Relaxed surfaces of Sb11Nb40Te4Rb2I2 (Imm2)

Miller indices refer to the conventional cell with roughly a = 5.3 Å, b = 91.5 Å, c = 5.3 Å. A slab's termination, or an adsorbate's site, needn't be the most stable one. Unless it was free, the lattice is the bulk crystal's, which may come from another functional.

A (011) slab (6 I, 120 Nb, 6 Rb, 33 Sb and 12 Te atoms), relaxed in r2SCAN+rVV10 with the first 78 atoms held:
177
Lattice="5.2795 0 0 -2.6398 46.1959 0 0 0 32.2199" pbc="T T F"
Te 0 17.8 12.575
Rb 2.64 20.717 12.718
I 2.64 24.317 12.921
Nb 0 43.045 12.925
Nb 2.64 2.112 13.224
Nb 2.64 28.553 13.173
Nb 2.64 7.378 13.519
Te 0 29.707 13.455
Nb 2.64 31.111 13.544
Nb 2.64 33.757 13.691
Nb 2.64 12.689 13.824
Sb 0 35.072 13.774
Nb 2.64 36.392 13.856
Nb 2.64 39.021 14.004
Sb 0 40.339 14.081
Nb 2.64 41.658 14.157
Nb 2.64 44.283 14.306
Sb 0 45.602 14.381
Nb 0 0.726 14.455
Nb 0 3.35 14.604
Sb 2.64 4.67 14.678
Nb 0 5.988 14.75
Nb 0 8.617 14.9
Nb 0 32.338 14.913
Sb 2.64 9.938 14.968
Nb 0 11.254 15.035
Nb 0 16.484 15.108
Nb 0 13.899 15.188
Nb 0 37.628 15.234
Te 2.64 15.305 15.258
I 0 20.721 15.336
Rb 0 24.32 15.542
Nb 0 42.896 15.537
Te 2.64 27.234 15.73
Nb 2.64 1.965 15.836
Nb 2.64 7.233 16.13
Nb -1.338 29.771 16.081
Nb 1.338 29.771 16.081
Sb 2.64 32.361 16.242
Nb 2.64 12.526 16.41
Nb -1.315 34.943 16.388
Nb 1.315 34.943 16.388
Sb 2.64 37.568 16.543
Nb -1.32 40.193 16.693
Nb 1.32 40.193 16.693
Sb 2.64 42.824 16.843
Nb -1.321 45.454 16.993
Nb 1.321 45.454 16.993
Sb 0 1.889 17.141
Nb 1.32 4.519 17.29
Nb 3.96 4.519 17.29
Sb 0 7.145 17.437
Nb 0 32.172 17.549
Nb 1.324 9.77 17.581
Nb 3.955 9.77 17.581
Sb 0 12.353 17.727
Te 0 17.504 17.798
Nb 0 37.483 17.846
Nb 1.302 14.944 17.86
Nb 3.978 14.944 17.86
Rb 2.64 20.421 17.94
I 2.64 24.021 18.143
Nb 0 42.748 18.148
Nb 2.64 1.816 18.447
Nb 2.64 28.256 18.395
Nb 2.64 7.082 18.742
Te 0 29.41 18.677
Nb 2.64 30.815 18.767
Nb 2.64 33.46 18.914
Nb 2.64 12.392 19.047
Sb 0 34.776 18.997
Nb 2.64 36.096 19.078
Nb 2.64 38.725 19.226
Sb 0 40.043 19.304
Nb 2.64 41.362 19.379
Nb 2.64 43.987 19.529
Sb 0 45.306 19.604
Nb 0 0.43 19.678
Te 0 30.217 8.106
Sb 0 35.472 8.417
Nb 2.64 31.645 8.46
Nb 2.64 29.118 8.552
Nb 2.64 34.142 8.711
Sb 0 40.685 8.717
Nb 2.64 36.815 8.776
Nb 2.64 39.311 8.962
Sb 0 45.905 9.02
Nb 2.64 42.038 9.094
Nb 2.64 44.518 9.249
Sb 2.64 4.928 9.31
Nb 0 1.058 9.406
Nb 0 3.544 9.532
Nb 0 32.751 9.501
Sb 2.64 10.126 9.6
Nb 0 6.261 9.715
Nb 0 8.763 9.812
Nb 0 37.999 9.84
Te 2.64 15.342 9.857
Nb 0 11.419 10.05
Nb 0 13.912 10.059
I 0.001 20.804 10.129
Nb 0 43.218 10.145
Nb 0 16.417 10.31
Nb 2.64 2.252 10.443
Rb 0 24.304 10.541
Te 2.64 27.388 10.648
Nb 2.64 7.464 10.74
Nb -1.364 30.097 10.806
Nb 1.364 30.097 10.806
Nb 2.64 12.701 10.999
Sb 2.64 32.676 11.091
Nb -1.315 35.287 11.135
Nb 1.315 35.287 11.135
Sb 2.64 37.885 11.387
Nb -1.313 40.511 11.438
Nb 1.313 40.511 11.438
Sb 2.64 43.122 11.691
Nb -1.314 45.751 11.741
Nb 1.314 45.751 11.741
Sb 0 2.172 11.989
Nb 1.327 4.794 12.035
Nb 3.953 4.794 12.035
Sb 0 7.406 12.283
Nb 1.325 10.01 12.329
Nb 3.954 10.01 12.329
Nb 0 32.519 12.287
Sb 0 12.607 12.576
Nb 1.291 15.18 12.561
Nb 3.989 15.18 12.561
Nb 0 37.786 12.601
Nb 0 3.031 19.871
Sb 2.64 4.357 19.86
Nb 0 5.678 20
Nb 0 8.274 20.168
Sb 2.64 9.596 20.154
Nb 0 32.108 20.154
Nb 0 10.916 20.255
Nb 0 16.097 20.273
Nb 0 13.498 20.446
Te 2.64 14.946 20.482
Nb 0 37.375 20.485
Rb 0.001 24.059 20.844
Nb 0 42.598 20.783
Nb 2.64 1.658 21.086
Te 2.64 27.238 21.162
Nb -1.269 29.705 21.196
Nb 1.269 29.705 21.196
I 0 18.739 21.328
Nb 2.64 6.873 21.386
Nb 2.64 12.116 21.63
Sb 2.64 32.18 21.628
Nb -1.264 34.713 21.565
Nb 1.263 34.713 21.565
Sb 2.64 37.322 21.871
Nb -1.262 39.926 21.872
Nb 1.262 39.925 21.872
I 2.641 21.959 22.069
Sb 2.64 42.529 22.168
Nb -1.263 45.148 22.172
Nb 1.263 45.148 22.172
Sb 0 1.547 22.484
Nb 1.377 4.168 22.454
Nb 3.902 4.168 22.454
Nb 1.382 9.367 22.742
Nb 3.898 9.367 22.742
Nb 0 32.188 22.669
Sb 0 6.748 22.787
Nb 0 37.122 22.944
Nb 1.335 14.432 23.022
Nb 3.945 14.432 23.022
Sb 0 11.878 23.073
Nb 0 42.464 23.252
Nb 2.64 1.508 23.556
Rb 2.64 18.758 23.693
Nb 2.64 6.894 23.868
Nb 2.64 12.059 24.111
Te 0 15.991 24.866

A (011) slab (8 I, 160 Nb, 8 Rb, 44 Sb and 16 Te atoms), relaxed in r2SCAN+rVV10 with the first 80 atoms held:
236
Lattice="5.2795 0 0 -2.6398 46.1959 0 0 0 37.4425" pbc="T T F"
Nb 0 13.899 15.188
Nb 0 37.628 15.234
Te 2.64 15.305 15.258
I 0 20.721 15.336
Rb 0 24.32 15.542
Nb 0 42.896 15.537
Te 2.64 27.234 15.73
Nb 2.64 1.965 15.836
Nb 2.64 7.233 16.13
Nb -1.338 29.771 16.081
Nb 1.338 29.771 16.081
Sb 2.64 32.361 16.242
Nb 2.64 12.526 16.41
Nb -1.315 34.943 16.388
Nb 1.315 34.943 16.388
Sb 2.64 37.568 16.543
Nb -1.32 40.193 16.693
Nb 1.32 40.193 16.693
Sb 2.64 42.824 16.843
Nb -1.321 45.454 16.993
Nb 1.321 45.454 16.993
Sb 0 1.889 17.141
Nb 1.32 4.519 17.29
Nb 3.96 4.519 17.29
Sb 0 7.145 17.437
Nb 0 32.172 17.549
Nb 1.324 9.77 17.581
Nb 3.955 9.77 17.581
Sb 0 12.353 17.727
Te 0 17.504 17.798
Nb 0 37.483 17.846
Nb 1.302 14.944 17.86
Nb 3.978 14.944 17.86
Rb 2.64 20.421 17.94
I 2.64 24.021 18.143
Nb 0 42.748 18.148
Nb 2.64 1.816 18.447
Nb 2.64 28.256 18.395
Nb 2.64 7.082 18.742
Te 0 29.41 18.677
Nb 2.64 30.815 18.767
Nb 2.64 33.46 18.914
Nb 2.64 12.392 19.047
Sb 0 34.776 18.997
Nb 2.64 36.096 19.078
Nb 2.64 38.725 19.226
Sb 0 40.043 19.304
Nb 2.64 41.362 19.379
Nb 2.64 43.987 19.529
Sb 0 45.306 19.604
Nb 0 0.43 19.678
Nb 0 3.054 19.827
Sb 2.64 4.374 19.901
Nb 0 5.692 19.973
Nb 0 8.321 20.123
Nb 0 32.042 20.136
Sb 2.64 9.642 20.191
Nb 0 10.958 20.258
Nb 0 16.187 20.331
Nb 0 13.603 20.411
Te 2.64 15.009 20.48
Nb 0 37.332 20.457
I 0 20.425 20.559
Rb 0 24.024 20.765
Nb 0 42.6 20.76
Te 2.64 26.938 20.952
Nb 2.64 1.669 21.059
Nb -1.338 29.475 21.304
Nb 1.338 29.475 21.304
Nb 2.64 6.937 21.353
Sb 2.64 32.065 21.465
Nb 2.64 12.229 21.632
Nb -1.315 34.647 21.611
Nb 1.315 34.647 21.611
Sb 2.64 37.272 21.766
Nb -1.32 39.897 21.916
Nb 1.32 39.897 21.916
Sb 2.64 42.528 22.065
Nb -1.321 45.158 22.215
Nb 1.321 45.158 22.215
Te -0.001 30.226 8.137
Sb 0 35.514 8.403
Nb 2.639 31.663 8.468
Nb 2.639 29.124 8.661
Nb 2.639 34.175 8.694
Sb 0 40.714 8.709
Nb 2.64 36.858 8.765
Nb 2.64 39.341 8.951
Sb 0 45.926 9.012
Nb 2.64 42.067 9.085
I 0.01 19.079 9.162
Nb 2.64 44.539 9.238
Sb 2.64 4.947 9.306
Nb 0 1.076 9.396
Nb 0 3.556 9.521
Nb 0 32.791 9.485
Sb 2.64 10.154 9.601
Nb 0 6.283 9.703
Nb 0 8.772 9.799
Nb 0 38.032 9.837
Nb 0 11.475 10.03
Te 2.642 15.441 9.963
Nb 0.001 13.976 10.104
Nb 0 43.241 10.137
Nb 2.64 2.268 10.432
Nb 0.002 16.594 10.446
Nb 2.64 7.485 10.728
Nb -1.355 30.176 10.829
Nb 1.355 30.177 10.828
Te 2.639 27.47 10.863
Nb 2.641 12.745 10.986
Rb 0 24.999 10.962
Sb 2.64 32.744 11.09
Nb -1.315 35.339 11.12
Nb 1.315 35.339 11.12
Sb 2.64 37.928 11.384
Nb -1.312 40.542 11.43
Nb 1.312 40.542 11.43
Sb 2.64 43.146 11.689
Nb -1.314 45.767 11.732
Nb 1.314 45.767 11.732
Sb 0 2.182 11.986
Nb 1.326 4.8 12.027
Nb 3.953 4.8 12.027
Sb 0 7.409 12.28
Nb 1.324 10.012 12.319
Nb 3.955 10.012 12.319
Nb 0 32.597 12.269
Sb 0 12.596 12.582
Nb 1.302 15.159 12.604
Nb 3.978 15.16 12.606
Nb 0 37.825 12.589
Rb 2.64 20.239 12.779
Te 0.001 17.756 12.904
I 2.64 23.768 12.926
Nb 0 43.068 12.892
Nb 2.64 2.111 13.189
Nb 2.64 28.727 13.377
Te 0.001 29.838 13.439
Nb 2.64 7.361 13.486
Nb 2.64 31.213 13.558
Nb 2.64 33.834 13.726
Nb 2.64 12.628 13.774
Sb 0 35.122 13.757
Nb 2.64 36.439 13.857
Nb 2.64 39.055 14.023
Sb 0 40.356 14.068
Nb 2.64 41.672 14.163
Nb 2.64 44.299 14.321
Sb 0 45.608 14.369
Nb 0 0.721 14.464
Nb 0 3.35 14.615
Sb 2.64 4.666 14.665
Nb 0 5.97 14.762
Nb 0 8.602 14.908
Nb 0 32.402 14.901
Sb 2.639 9.927 14.959
Nb -0.001 11.221 15.065
Nb -0.001 16.389 15.291
Sb 0.002 1.582 22.382
Nb 1.319 4.202 22.505
Nb 3.962 4.206 22.505
Sb 0 6.824 22.671
Nb 1.323 9.446 22.79
Nb 3.954 9.439 22.794
Nb -0.003 31.949 22.779
Sb -0.003 12.025 22.946
Te 0.035 17.195 22.957
Nb 1.299 14.603 23.097
Nb 3.999 14.634 23.081
Nb 0.007 37.213 23.081
Nb -0.007 42.464 23.386
Nb 2.648 1.494 23.687
Nb 2.638 27.893 23.654
Rb 2.657 19.884 23.755
I 2.583 24.741 23.757
Te -0.018 29.143 23.84
Nb 2.634 6.734 23.973
Nb 2.628 30.586 24.032
Nb 2.642 11.981 24.25
Nb 2.639 33.207 24.154
Sb 0.004 34.552 24.192
Nb 2.651 35.853 24.352
Nb 2.649 38.446 24.489
Sb -0.002 39.781 24.494
Nb 2.629 41.089 24.656
Nb 2.63 43.68 24.804
Sb 0 45.004 24.804
Nb 0.009 0.124 24.957
Nb 0.012 2.715 25.111
Sb 2.642 4.033 25.088
Nb -0.009 5.354 25.235
Nb -0.009 7.941 25.395
Sb 2.635 9.247 25.374
Nb 0.016 15.759 25.431
Nb -0.026 31.872 25.358
Nb 0.001 10.574 25.477
Nb 0.01 13.161 25.662
Te 2.659 14.57 25.684
Nb 0.048 37.114 25.723
Nb -0.053 42.311 26.029
Nb 2.691 1.346 26.331
Nb 1.283 29.407 26.348
Rb -0.013 24.145 26.378
Nb -1.252 29.526 26.433
I -0.022 18.466 26.468
Nb 2.598 6.548 26.618
Te 2.722 27.068 26.655
Nb 2.662 11.775 26.844
Nb -1.245 34.397 26.789
Nb 1.276 34.528 26.779
Sb 2.561 31.939 26.866
I 2.627 21.729 27.012
Sb 2.739 37.051 27.139
Nb 1.25 39.555 27.093
Nb -1.267 39.737 27.099
Sb 2.522 42.239 27.447
Nb -1.262 44.761 27.398
Nb 1.26 44.947 27.41
Nb 3.907 3.778 27.685
Nb 1.391 3.956 27.7
Sb 0.115 1.249 27.75
Nb -0.081 31.891 27.866
Sb -0.094 6.442 28.028
Nb 1.371 8.988 27.963
Nb 3.879 9.109 27.982
Nb 1.331 14.131 28.21
Nb 3.924 14.063 28.242
Nb 0.111 36.906 28.184
Sb 0.06 11.556 28.296
Nb -0.137 42.186 28.496
Nb 2.774 1.196 28.797
Rb 2.618 18.41 28.819
Nb 2.532 6.489 29.092
Nb 2.703 11.655 29.329
Te -0.024 15.756 29.982

A (121) slab (6 I, 120 Nb, 6 Rb, 33 Sb and 12 Te atoms), relaxed in r2SCAN+rVV10 with the first 67 atoms held:
177
Lattice="7.4322 0 0 -0.0342 46.2712 0 0 0 27.2517" pbc="T T F"
Rb 0.197 20.829 11.654
I 3.914 20.98 11.665
Nb 4.674 32.579 11.83
Sb 1.861 43.197 11.771
Nb 0.96 10.121 11.894
I 0.198 24.422 11.942
Rb 3.913 24.574 11.956
Sb 5.577 45.822 11.983
Nb 6.531 12.812 12.119
Nb 2.807 35.254 12.061
Sb 1.895 2.177 12.194
Nb 0.986 15.285 12.316
Nb 0.189 28.651 12.292
Nb 4.659 37.861 12.27
Sb 5.612 4.806 12.406
Nb 2.799 40.496 12.485
Sb 1.896 7.425 12.616
Nb 0.03 31.206 12.659
Nb 4.656 43.12 12.697
Sb 5.618 10.066 12.823
Nb 0.032 33.847 12.869
Nb 2.797 45.748 12.908
Sb 1.9 12.624 13.031
Nb 4.691 2.105 13.121
Nb 0.022 36.478 13.092
Te 5.629 15.424 13.244
Nb 2.833 4.729 13.332
Te 2.056 17.768 13.287
Nb 0.023 39.103 13.303
Nb 4.694 7.364 13.541
Nb 4.702 29.94 13.497
Nb 0.02 41.736 13.517
Nb 2.815 32.412 13.699
Nb 0.02 44.356 13.729
Nb 2.841 9.971 13.752
Nb 0.054 0.719 13.941
Nb 4.676 35.105 13.907
Nb 4.708 12.648 13.952
Nb 2.835 15.138 14.142
Te 5.772 27.334 14.058
Nb 2.818 37.714 14.123
Nb 0.054 3.34 14.152
Nb 4.674 40.346 14.337
Nb 0.057 5.973 14.361
Te 1.913 29.654 14.39
Nb 2.816 42.971 14.549
Nb 0.056 8.598 14.574
Sb 5.616 32.452 14.628
Nb 0.067 11.231 14.775
Sb 1.902 35.011 14.833
Nb 4.674 45.599 14.762
Nb 2.85 1.955 14.972
Nb 0.064 13.871 14.99
Nb 0.224 16.451 15.037
Sb 5.613 37.65 15.051
Nb 4.708 4.58 15.184
Nb 6.551 29.793 15.323
Sb 1.896 40.269 15.263
Nb 2.852 7.212 15.393
Rb 3.947 20.53 15.358
I 0.232 20.682 15.369
Nb 0.992 32.281 15.534
Sb 5.611 42.898 15.475
Nb 4.71 9.822 15.598
Sb 1.895 45.524 15.687
Nb 2.85 12.514 15.823
Nb 6.557 34.955 15.765
I 4.998 28.132 6.793
I 0.192 21.97 8.033
Rb 3.898 20.882 8.148
Sb 1.819 46.028 8.308
Rb 7.123 25.465 8.48
Nb 6.219 35.515 8.541
Sb 5.701 2.388 8.568
Nb 2.935 12.971 8.702
Nb 1.185 38.19 8.733
Sb 1.837 5.037 8.772
Nb 4.364 15.47 8.88
Nb 6.315 40.847 8.918
Sb 5.682 7.692 8.974
Nb 3.596 29.085 8.986
Sb 1.894 10.262 9.093
Nb 1.153 43.332 9.053
Nb 3.628 31.544 9.159
Nb 6.405 45.923 9.227
Sb 5.687 12.916 9.261
Te 5.71 17.919 9.261
Nb 3.814 34.252 9.347
Nb 1.126 2.332 9.377
Te 1.654 15.531 9.454
Nb 3.741 36.814 9.531
Nb 6.404 4.988 9.591
Nb 3.732 39.403 9.737
Nb 1.106 7.606 9.805
Nb 0.971 30.257 9.906
Nb 6.516 32.934 9.931
Nb 3.746 42.007 9.919
Nb 6.437 10.246 10.051
Nb 0.849 35.558 10.099
Nb 3.704 44.63 10.086
Nb 6.558 38.032 10.243
Nb 3.748 0.985 10.265
Nb 0.999 12.82 10.317
Nb 0.887 40.608 10.431
Nb 3.776 3.611 10.488
Nb 6.38 15.443 10.487
Te 1.954 27.487 10.457
Nb 3.759 6.239 10.687
Te 5.623 30.02 10.654
Nb 6.566 43.278 10.659
Nb 3.775 8.849 10.918
Sb 1.809 32.799 10.909
Nb 0.871 45.914 11.045
Nb 3.771 11.484 11.059
Nb 3.871 16.699 11.161
Nb 6.621 2.237 11.279
Nb 3.713 14.131 11.317
Sb 5.607 35.338 11.251
Sb 1.861 37.962 11.433
Nb 0.9 4.863 11.486
Nb 2.759 30.066 11.602
Sb 5.613 40.567 11.622
Nb 6.62 7.478 11.696
I 3.862 24.113 15.523
Rb 0.196 24.312 15.616
Sb 5.661 1.885 15.845
Sb 1.899 4.513 16.04
Nb 0.89 37.594 15.964
Nb 4.839 14.987 16.056
Nb 4.053 28.402 16.063
Sb 5.648 7.106 16.229
Nb 6.61 40.216 16.179
Sb 1.918 9.728 16.413
Nb 3.778 30.914 16.356
Nb 0.898 42.805 16.412
Nb 3.787 33.595 16.562
Sb 5.697 12.275 16.759
Nb 3.726 36.224 16.758
Nb 6.592 45.443 16.792
Te 1.94 15.093 16.942
Nb 0.94 1.841 17.024
Nb 3.774 38.843 16.973
Nb 1.176 29.718 17.137
Nb 6.619 4.451 17.237
Te 6.061 17.468 17.163
Nb 3.737 41.481 17.189
Nb 6.497 32.235 17.332
Nb 0.945 7.024 17.431
Nb 3.733 44.095 17.375
Nb 3.796 0.463 17.551
Nb 6.665 9.504 17.557
Nb 1.061 34.884 17.608
Nb 3.796 3.062 17.729
Nb 0.976 12.065 17.769
Nb 3.776 5.665 17.927
Nb 6.594 14.696 17.906
Nb 6.399 37.507 17.864
Te 2.29 27.263 17.998
Nb 3.773 8.25 18.134
Nb 1.111 40.128 18.074
Te 5.938 29.5 18.188
Nb 6.432 42.818 18.231
Nb 3.751 10.809 18.318
Sb 1.827 32.248 18.401
Nb 1.172 45.398 18.403
Nb 6.376 1.588 18.545
Nb 3.717 13.412 18.485
Nb 4.246 15.86 18.493
Sb 5.626 34.838 18.556
Nb 1.227 4.198 18.737
Sb 1.827 37.427 18.691
Nb 3.179 29.793 18.843
Nb 6.302 6.868 18.934
Sb 5.686 40.091 18.894
Nb 4.641 32.046 18.977
Nb 1.28 9.559 19.121
Sb 1.843 42.703 19.15

A (110) slab (6 I, 120 Nb, 6 Rb, 33 Sb and 12 Te atoms), relaxed in r2SCAN+rVV10 with the first 81 atoms held:
177
Lattice="5.2311 0 0 2.6155 46.1973 0 0 0 32.1843" pbc="T T F"
Nb 2.635 5.638 12.512
Te 5.023 28.267 12.539
Nb 2.395 29.436 12.472
I 2.383 25.2 12.714
Nb 2.636 0.377 12.812
Rb 2.384 21.6 12.92
Nb 5.251 41.314 13.114
Te 5.227 16.349 13.221
Nb 1.303 13.644 13.376
Nb 3.944 13.66 13.375
Nb 5.244 36.063 13.419
Sb 5.242 10.983 13.528
Nb 3.94 8.35 13.679
Nb 1.324 8.353 13.679
Nb 5.23 30.889 13.693
Sb 5.251 5.716 13.829
Nb 1.328 3.085 13.98
Nb 3.943 3.084 13.98
Sb 5.252 0.453 14.131
Nb 3.944 44.017 14.281
Nb 6.559 44.018 14.281
Sb 2.635 41.386 14.432
Nb 2.614 16.213 14.569
Nb 3.94 38.75 14.583
Nb 6.556 38.752 14.583
Sb 2.626 36.119 14.733
Nb 2.628 11.039 14.842
Nb 6.56 33.442 14.887
Nb 3.919 33.458 14.886
Te 2.611 30.753 15.041
Nb 2.635 5.789 15.147
Rb 5 25.502 15.341
Nb 2.636 0.528 15.449
I 4.999 21.903 15.547
Te 2.407 18.836 15.723
Nb 5.251 41.465 15.749
Nb 5.011 17.666 15.79
Nb 5.237 15.095 15.937
Sb 2.629 13.697 16.017
Nb 5.244 36.214 16.046
Nb 5.234 12.45 16.088
Nb 5.249 9.814 16.239
Sb 2.634 8.49 16.315
Nb 5.247 7.184 16.389
Nb 5.23 31.042 16.364
Nb 5.251 4.547 16.54
Sb 2.635 3.233 16.616
Nb 5.251 1.923 16.691
Nb 2.636 45.481 16.842
Sb 5.251 44.171 16.917
Nb 2.635 42.857 16.992
Nb 2.632 40.22 17.143
Nb 2.614 16.362 17.168
Sb 5.249 38.914 17.218
Nb 2.633 37.59 17.293
Nb 2.618 34.954 17.444
Nb 2.628 11.19 17.487
Sb 5.244 33.707 17.516
Nb 2.621 32.309 17.596
Nb 2.395 29.738 17.743
Nb 2.635 5.939 17.783
Te 5.023 28.568 17.81
I 2.383 25.501 17.985
Nb 2.636 0.679 18.083
Rb 2.384 21.902 18.191
Nb 5.251 41.615 18.385
Te 5.227 16.651 18.492
Nb 1.303 13.945 18.647
Nb 3.944 13.962 18.646
Nb 5.244 36.365 18.69
Sb 5.242 11.285 18.799
Nb 1.324 8.654 18.949
Nb 3.94 8.651 18.95
Nb 5.23 31.191 18.963
Sb 5.251 6.018 19.1
Nb 1.328 3.387 19.251
Nb 3.943 3.386 19.251
Sb 5.252 0.754 19.402
Nb 3.944 44.319 19.552
Nb 6.559 44.32 19.552
Sb 2.635 41.688 19.703
Te 5.23 15.701 7.834
Sb 5.241 10.534 8.135
Nb 1.364 13.141 8.316
Nb 3.885 13.137 8.322
Sb 5.248 5.345 8.449
Nb 1.377 7.966 8.603
Nb 3.887 7.964 8.607
Sb 0.021 0.125 8.757
Nb 1.379 2.758 8.912
Nb 3.891 2.758 8.912
Nb 2.617 15.634 9.149
Sb 2.632 41.09 9.056
Nb 3.993 43.723 9.213
Nb 6.508 43.724 9.213
Sb 2.622 35.86 9.345
Nb 2.626 10.624 9.433
Nb 3.988 38.49 9.51
Nb 6.506 38.493 9.514
Nb 2.632 5.44 9.735
Te 2.604 30.635 9.712
Nb 3.975 33.266 9.837
Nb 6.501 33.267 9.848
Nb 2.637 0.206 10.036
Te 2.569 18.371 10.134
Nb 5.247 41.16 10.338
Nb 5.19 17.259 10.406
Rb 4.999 24.921 10.416
I 5.041 21.452 10.499
Nb 5.235 14.756 10.63
Nb 5.238 35.938 10.635
Nb 5.237 12.078 10.779
Sb 2.622 13.316 10.846
Nb 5.246 9.478 10.968
Nb 5.226 30.875 11.028
Nb 5.246 6.843 11.097
Sb 2.631 8.152 11.125
Nb 5.25 4.235 11.265
Nb 5.252 1.599 11.407
Sb 2.635 2.927 11.43
Nb 2.636 45.186 11.561
Nb 2.634 42.547 11.711
Sb 5.251 43.873 11.73
Nb 2.611 16.051 11.81
Nb 2.63 39.929 11.857
Nb 2.631 37.287 12.015
Sb 5.247 38.623 12.031
Nb 2.613 34.666 12.148
Nb 2.625 10.837 12.207
Nb 2.603 31.98 12.325
Sb 5.231 33.444 12.347
Nb 3.953 39.03 19.887
Nb 6.547 39.08 19.88
Nb 2.651 16.58 19.967
Sb 2.619 36.405 19.962
Nb 2.6 11.353 20.146
Nb 6.568 33.706 20.165
Nb 3.952 33.772 20.175
Te 2.56 30.971 20.305
Nb 2.662 6.091 20.449
Rb 4.984 26.15 20.404
Nb 2.611 0.831 20.747
I 5 22.503 20.672
Nb 4.966 17.995 21.026
Nb 5.275 15.364 21.053
Nb 5.28 41.766 21.059
Nb 5.286 12.692 21.293
Nb 5.217 36.498 21.346
Nb 5.273 10.142 21.424
Sb 2.661 14.038 21.378
Te 2.387 19.142 21.366
Nb 5.228 7.431 21.585
Nb 5.231 4.888 21.73
Sb 2.635 8.797 21.663
Nb 5.239 31.279 21.79
Nb 5.269 2.169 21.888
Sb 2.634 3.538 21.965
Nb 2.657 45.829 22.034
Nb 2.616 43.11 22.186
Nb 2.619 40.562 22.34
Sb 5.252 44.475 22.265
Nb 3.308 16.675 22.448
Nb 2.667 37.833 22.469
Nb 2.26 11.482 22.62
Nb 2.682 35.291 22.628
Sb 5.261 39.214 22.588
Nb 2.687 32.612 22.666
I 2.353 26.486 22.803
Nb 2.971 6.229 22.923
Rb 2.383 22.924 22.894
Nb 2.251 29.863 22.947
Sb 5.3 33.97 22.879
Nb 2.323 0.97 23.221
Nb 5.615 41.913 23.533
Te 4.877 29.125 23.672
Nb 4.887 36.649 23.817
Nb 6.092 31.554 24.265
